Relaxed structures from a DFT study of atomic H adsorbed on Ru(0001) precovered with 9.8 O per nm²

They can include metastable forms and reference structures, such as a clean host or a free molecule. Learned potentials proposed many of the starting structures, and made any amorphous part.

A slab (HO10Ru64), relaxed in rev-vdW-DF2 with the first 32 atoms held:
75
Lattice="10.8425 0 0 -5.4212 9.3898 0 0 0 20" pbc="T T F"
Ru 0 1.565 6
Ru 2.711 1.565 6
Ru 5.421 1.565 6
Ru 8.132 1.565 6
Ru -1.355 3.912 6
Ru 1.355 3.912 6
Ru 4.066 3.912 6
Ru 6.777 3.912 6
Ru -2.711 6.26 6
Ru 0 6.26 6
Ru 2.711 6.26 6
Ru 5.421 6.26 6
Ru -4.066 8.607 6
Ru -1.355 8.607 6
Ru 1.355 8.607 6
Ru 4.066 8.607 6
Ru 1.355 0.783 8.138
Ru 4.066 0.783 8.138
Ru 6.777 0.783 8.138
Ru 9.487 0.783 8.138
Ru 0 3.13 8.138
Ru 2.711 3.13 8.138
Ru 5.421 3.13 8.138
Ru 8.132 3.13 8.138
Ru -1.355 5.477 8.138
Ru 1.355 5.477 8.138
Ru 4.066 5.477 8.138
Ru 6.777 5.477 8.138
Ru -2.711 7.825 8.138
Ru 0 7.825 8.138
Ru 2.711 7.825 8.138
Ru 5.421 7.825 8.138
Ru 1.349 3.914 10.236
Ru 4.065 3.917 10.234
Ru -2.715 6.243 10.241
Ru -0.011 6.263 10.241
Ru 5.427 6.26 10.239
Ru -0.016 1.564 10.254
Ru 2.707 1.573 10.298
Ru 5.432 1.566 10.253
Ru 8.13 1.56 10.287
Ru -1.354 3.92 10.308
Ru 6.769 3.922 10.31
Ru 2.708 6.264 10.337
Ru -4.07 8.611 10.292
Ru -1.356 8.605 10.289
Ru 1.355 8.622 10.253
Ru 4.058 8.624 10.254
Ru 1.42 0.749 12.407
Ru 4.003 0.748 12.401
Ru 0.017 3.133 12.408
Ru 5.402 3.133 12.409
Ru 2.71 3.168 12.397
Ru 8.132 3.196 12.391
Ru -1.389 5.458 12.427
Ru 1.352 5.482 12.408
Ru 4.069 5.483 12.404
Ru 6.805 5.46 12.426
Ru 0.03 7.836 12.393
Ru 2.71 7.81 12.436
Ru 5.39 7.831 12.392
Ru -2.711 7.882 12.401
Ru 6.75 0.79 12.484
Ru 9.509 0.792 12.484
H 2.716 0.005 13.552
O 0.111 1.554 13.643
O 5.311 1.553 13.646
O -0.022 6.26 13.633
O 5.441 6.259 13.637
O 8.131 1.73 13.657
O 1.352 3.927 13.661
O 4.065 3.926 13.661
O -2.711 6.329 13.652
O 1.342 8.569 13.69
O 4.079 8.569 13.687

A slab (HO10Ru64), relaxed in rev-vdW-DF2 with the first 32 atoms held:
75
Lattice="10.8425 0 0 -5.4212 9.3898 0 0 0 20" pbc="T T F"
Ru 0 1.565 6
Ru 2.711 1.565 6
Ru 5.421 1.565 6
Ru 8.132 1.565 6
Ru -1.355 3.912 6
Ru 1.355 3.912 6
Ru 4.066 3.912 6
Ru 6.777 3.912 6
Ru -2.711 6.26 6
Ru 0 6.26 6
Ru 2.711 6.26 6
Ru 5.421 6.26 6
Ru -4.066 8.607 6
Ru -1.355 8.607 6
Ru 1.355 8.607 6
Ru 4.066 8.607 6
Ru 1.355 0.783 8.138
Ru 4.066 0.783 8.138
Ru 6.777 0.783 8.138
Ru 9.487 0.783 8.138
Ru 0 3.13 8.138
Ru 2.711 3.13 8.138
Ru 5.421 3.13 8.138
Ru 8.132 3.13 8.138
Ru -1.355 5.477 8.138
Ru 1.355 5.477 8.138
Ru 4.066 5.477 8.138
Ru 6.777 5.477 8.138
Ru -2.711 7.825 8.138
Ru 0 7.825 8.138
Ru 2.711 7.825 8.138
Ru 5.421 7.825 8.138
Ru 8.13 1.559 10.241
Ru -2.727 6.27 10.244
Ru 1.359 8.612 10.241
Ru 0.006 1.542 10.251
Ru 2.686 1.567 10.252
Ru 5.443 1.552 10.287
Ru -1.358 3.919 10.279
Ru 1.367 3.906 10.283
Ru 4.051 3.933 10.252
Ru 6.786 3.934 10.265
Ru -0.007 6.259 10.279
Ru 2.734 6.265 10.251
Ru 5.412 6.252 10.272
Ru -4.063 8.619 10.271
Ru -1.37 8.588 10.264
Ru 4.049 8.618 10.345
Ru 4.047 0.748 12.358
Ru 9.481 0.804 12.436
Ru 2.74 3.114 12.423
Ru 8.07 3.119 12.354
Ru 0.007 3.23 12.43
Ru 5.442 3.163 12.358
Ru -1.271 5.429 12.431
Ru 1.272 5.42 12.43
Ru 6.832 5.428 12.434
Ru -2.639 7.801 12.434
Ru 2.689 7.819 12.436
Ru 5.409 7.832 12.439
Ru -0.022 7.885 12.355
Ru 1.358 0.788 12.475
Ru 6.773 0.785 12.456
Ru 4.063 5.472 12.475
H 5.428 1.56 13.384
O -0.026 1.635 13.643
O 2.637 6.247 13.643
O 5.46 6.256 13.648
O -4.043 8.576 13.647
O 2.776 1.54 13.657
O 8.127 1.641 13.671
O 4.12 3.868 13.658
O -2.614 6.203 13.659
O 1.287 8.573 13.671
O -0.002 4.696 13.824

A slab (HO10Ru64), relaxed in rev-vdW-DF2 with the first 32 atoms held:
75
Lattice="10.8425 0 0 -5.4212 9.3898 0 0 0 20" pbc="T T F"
Ru 0 1.565 6
Ru 2.711 1.565 6
Ru 5.421 1.565 6
Ru 8.132 1.565 6
Ru -1.355 3.912 6
Ru 1.355 3.912 6
Ru 4.066 3.912 6
Ru 6.777 3.912 6
Ru -2.711 6.26 6
Ru 0 6.26 6
Ru 2.711 6.26 6
Ru 5.421 6.26 6
Ru -4.066 8.607 6
Ru -1.355 8.607 6
Ru 1.355 8.607 6
Ru 4.066 8.607 6
Ru 1.355 0.783 8.138
Ru 4.066 0.783 8.138
Ru 6.777 0.783 8.138
Ru 9.487 0.783 8.138
Ru 0 3.13 8.138
Ru 2.711 3.13 8.138
Ru 5.421 3.13 8.138
Ru 8.132 3.13 8.138
Ru -1.355 5.477 8.138
Ru 1.355 5.477 8.138
Ru 4.066 5.477 8.138
Ru 6.777 5.477 8.138
Ru -2.711 7.825 8.138
Ru 0 7.825 8.138
Ru 2.711 7.825 8.138
Ru 5.421 7.825 8.138
Ru 5.42 1.57 10.239
Ru 1.364 3.914 10.249
Ru -2.716 6.259 10.239
Ru -0.006 6.262 10.24
Ru 1.35 8.612 10.24
Ru 4.069 8.599 10.249
Ru 0 1.565 10.287
Ru 2.708 1.583 10.26
Ru 8.123 1.567 10.277
Ru -1.361 3.919 10.277
Ru 4.051 3.914 10.265
Ru 6.766 3.919 10.296
Ru 2.71 6.261 10.336
Ru 5.413 6.272 10.265
Ru -4.082 8.601 10.26
Ru -1.354 8.607 10.34
Ru 8.155 3.117 12.345
Ru 1.372 0.773 12.394
Ru 4.078 0.766 12.438
Ru 6.754 0.817 12.399
Ru 9.48 0.846 12.394
Ru -0.058 3.104 12.395
Ru 5.461 3.129 12.428
Ru 6.797 5.443 12.428
Ru -1.397 5.48 12.399
Ru 1.346 5.466 12.421
Ru 4.056 5.483 12.422
Ru -2.69 7.822 12.438
Ru -0.003 7.827 12.397
Ru 2.716 7.839 12.421
Ru 2.674 3.143 12.482
Ru 5.391 7.85 12.482
H 9.474 2.355 13.521
O -0.016 6.258 13.636
O 1.349 8.622 13.636
O 2.692 1.528 13.661
O 5.467 1.583 13.689
O 1.237 3.896 13.669
O 4.092 3.945 13.659
O -2.704 6.212 13.689
O 5.406 6.221 13.659
O -4.043 8.642 13.661
O 4.022 8.718 13.669

A slab (HO10Ru64), relaxed in rev-vdW-DF2 with the first 32 atoms held:
75
Lattice="10.8425 0 0 -5.4212 9.3898 0 0 0 20" pbc="T T F"
Ru 0 1.565 6
Ru 2.711 1.565 6
Ru 5.421 1.565 6
Ru 8.132 1.565 6
Ru -1.355 3.912 6
Ru 1.355 3.912 6
Ru 4.066 3.912 6
Ru 6.777 3.912 6
Ru -2.711 6.26 6
Ru 0 6.26 6
Ru 2.711 6.26 6
Ru 5.421 6.26 6
Ru -4.066 8.607 6
Ru -1.355 8.607 6
Ru 1.355 8.607 6
Ru 4.066 8.607 6
Ru 1.355 0.783 8.138
Ru 4.066 0.783 8.138
Ru 6.777 0.783 8.138
Ru 9.487 0.783 8.138
Ru 0 3.13 8.138
Ru 2.711 3.13 8.138
Ru 5.421 3.13 8.138
Ru 8.132 3.13 8.138
Ru -1.355 5.477 8.138
Ru 1.355 5.477 8.138
Ru 4.066 5.477 8.138
Ru 6.777 5.477 8.138
Ru -2.711 7.825 8.138
Ru 0 7.825 8.138
Ru 2.711 7.825 8.138
Ru 5.421 7.825 8.138
Ru 6.791 3.904 10.245
Ru 2.71 6.272 10.249
Ru -4.075 8.603 10.245
Ru -0.001 1.567 10.339
Ru 2.699 1.573 10.255
Ru 5.437 1.576 10.295
Ru 8.122 1.584 10.257
Ru -1.369 3.896 10.255
Ru 1.362 3.894 10.26
Ru 4.051 3.908 10.264
Ru -2.706 6.272 10.259
Ru -0.002 6.268 10.286
Ru 5.401 6.279 10.3
Ru -1.357 8.589 10.274
Ru 1.36 8.615 10.263
Ru 4.06 8.602 10.266
Ru 4.097 0.782 12.35
Ru 6.756 5.499 12.339
Ru 1.363 0.767 12.433
Ru 6.72 0.802 12.435
Ru 9.496 0.799 12.439
Ru 0.006 3.13 12.421
Ru 5.436 3.136 12.4
Ru -1.346 5.539 12.381
Ru 1.36 5.475 12.425
Ru 4.073 5.512 12.431
Ru -2.679 7.757 12.386
Ru -0.078 7.816 12.391
Ru 5.435 7.791 12.415
Ru 2.696 3.089 12.482
Ru 8.122 3.123 12.471
Ru 2.704 7.797 12.483
H -1.352 7.036 13.543
O 4.113 3.911 13.634
O -1.334 3.999 13.625
O 6.751 4.023 13.64
O -4.006 8.524 13.633
O 1.209 8.601 13.642
O 2.801 1.457 13.664
O 8.114 1.54 13.685
O 1.306 3.902 13.679
O 2.697 6.235 13.697
O 4.129 8.616 13.663

A slab (HO10Ru64), relaxed in rev-vdW-DF2 with the first 32 atoms held:
75
Lattice="10.8425 0 0 -5.4212 9.3898 0 0 0 20" pbc="T T F"
Ru 0 1.565 6
Ru 2.711 1.565 6
Ru 5.421 1.565 6
Ru 8.132 1.565 6
Ru -1.355 3.912 6
Ru 1.355 3.912 6
Ru 4.066 3.912 6
Ru 6.777 3.912 6
Ru -2.711 6.26 6
Ru 0 6.26 6
Ru 2.711 6.26 6
Ru 5.421 6.26 6
Ru -4.066 8.607 6
Ru -1.355 8.607 6
Ru 1.355 8.607 6
Ru 4.066 8.607 6
Ru 1.355 0.783 8.138
Ru 4.066 0.783 8.138
Ru 6.777 0.783 8.138
Ru 9.487 0.783 8.138
Ru 0 3.13 8.138
Ru 2.711 3.13 8.138
Ru 5.421 3.13 8.138
Ru 8.132 3.13 8.138
Ru -1.355 5.477 8.138
Ru 1.355 5.477 8.138
Ru 4.066 5.477 8.138
Ru 6.777 5.477 8.138
Ru -2.711 7.825 8.138
Ru 0 7.825 8.138
Ru 2.711 7.825 8.138
Ru 5.421 7.825 8.138
Ru 2.705 1.572 10.246
Ru 8.138 1.571 10.243
Ru 4.058 3.91 10.242
Ru -0.003 6.256 10.247
Ru 2.704 6.263 10.241
Ru 4.062 8.614 10.249
Ru -0.008 1.545 10.282
Ru 5.406 1.578 10.312
Ru -1.378 3.919 10.284
Ru 1.369 3.922 10.278
Ru 6.781 3.91 10.25
Ru -2.704 6.265 10.267
Ru 5.419 6.263 10.336
Ru -4.059 8.614 10.268
Ru -1.362 8.607 10.268
Ru 1.362 8.595 10.309
Ru -0.003 3.126 12.331
Ru 1.323 0.819 12.432
Ru 4.114 0.79 12.44
Ru 6.733 0.758 12.378
Ru 9.482 0.805 12.411
Ru 2.676 3.121 12.409
Ru 5.401 3.136 12.397
Ru 8.153 3.117 12.412
Ru -1.341 5.433 12.432
Ru 1.331 5.459 12.406
Ru 4.062 5.477 12.411
Ru 6.774 5.487 12.418
Ru 2.707 7.807 12.397
Ru 5.429 7.82 12.423
Ru 0.032 7.863 12.437
Ru -2.727 7.814 12.51
O 8.057 1.522 13.633
O 4.044 3.906 13.648
O 6.778 3.896 13.632
O 2.697 6.247 13.65
O 4.055 8.616 13.636
O 2.696 1.59 13.659
O -2.712 6.184 13.686
O 0.016 6.235 13.659
O -4.13 8.645 13.687
O -1.273 8.652 13.69
H -0.044 3.103 13.961
